Relaxed point defects in TiGeO4 (Cmcm)

Each is one defect in a periodic cell, named by the atoms that it adds and removes. Nearby atoms may have rearranged, and its site needn't be the most stable one. Unless it was free, the lattice is the bulk crystal's, which may come from another functional.

One O vacancy (Ge16O63Ti16), relaxed in r2SCAN:
95
Lattice="-10.9113 0 0 5.4556 -8.2343 6.1982 0 16.4687 0" pbc="T T T"
O -5.456 1.849 0.118
Ti -5.456 8.209 0.123
O 0 10.079 0.134
Ti 0 16.224 0.099
Ti -5.456 -0.03 0.155
O -8.174 6 0.187
O -2.737 6 0.187
Ti 0 8.202 0.163
O -5.456 10.082 0.151
O -8.182 14.199 0.179
O -2.73 14.199 0.179
Ge 0 2.658 1.137
O -9.592 -0.174 1.495
O -1.32 -0.174 1.495
Ge -5.456 2.872 1.504
O -9.501 3.957 1.491
O -6.869 3.958 1.52
O -4.042 3.958 1.52
O -1.41 3.957 1.491
Ge -5.456 11.111 1.526
Ge 0 11.095 1.521
O -9.504 12.19 1.54
O -6.864 12.198 1.545
O -4.048 12.198 1.545
O -1.408 12.19 1.54
Ge -8.171 -1.264 1.583
Ge -2.741 -1.264 1.583
O -6.78 -0.151 1.574
O -4.131 -0.151 1.574
Ge -8.184 6.967 1.62
Ge -2.727 6.967 1.62
O -6.77 8.071 1.606
O -4.141 8.071 1.606
O -1.325 8.075 1.592
O 1.325 8.075 1.592
O 0 1.833 2.761
O -5.456 1.858 2.908
Ti -8.3 4.05 2.906
Ti -2.611 4.05 2.906
O -5.456 10.102 2.937
O 0 10.085 2.925
O -8.186 -2.263 2.978
O -2.726 -2.263 2.978
O -8.175 5.943 2.997
O -2.736 5.943 2.997
Ti -8.185 12.325 2.983
Ti -2.726 12.325 2.983
O -5.456 -1.824 3.221
O 0 -1.813 3.187
Ti 0 0.111 3.229
O 0 6.399 3.231
Ti -5.456 8.288 3.206
Ti -5.456 0.052 3.258
O -2.71 2.249 3.277
O 2.71 2.249 3.277
O -5.456 6.415 3.285
Ti 0 8.274 3.252
O -2.735 10.502 3.303
O 2.735 10.502 3.303
O -4.049 -3.937 4.632
O -1.404 -3.938 4.629
O 1.404 -3.938 4.629
O 4.049 -3.937 4.632
Ge -5.456 -2.842 4.608
Ge 0 -2.826 4.57
O -4.045 4.238 4.645
O 4.045 4.238 4.645
O -1.398 4.27 4.629
O 1.398 4.27 4.629
Ge -5.456 5.283 4.567
Ge 0 5.377 4.613
O -6.777 0.172 4.683
O -4.134 0.172 4.683
O -1.314 0.194 4.675
O 1.314 0.194 4.675
Ge -2.735 1.275 4.7
Ge 2.735 1.275 4.7
O -1.333 8.398 4.684
O 1.333 8.398 4.684
O -4.179 8.45 4.747
O 4.179 8.45 4.747
Ge -2.725 9.506 4.714
Ge 2.725 9.506 4.714
O -5.456 -1.835 6.014
O 0 -1.828 5.991
O -5.456 6.264 6.038
O 0 6.392 6.013
O -2.792 -5.951 6.096
O 2.792 -5.951 6.096
Ti -2.719 -4.053 6.091
Ti 2.719 -4.053 6.091
O -2.718 2.271 6.099
O 2.718 2.271 6.099
Ti -2.736 4.146 6.057
Ti 2.736 4.146 6.057
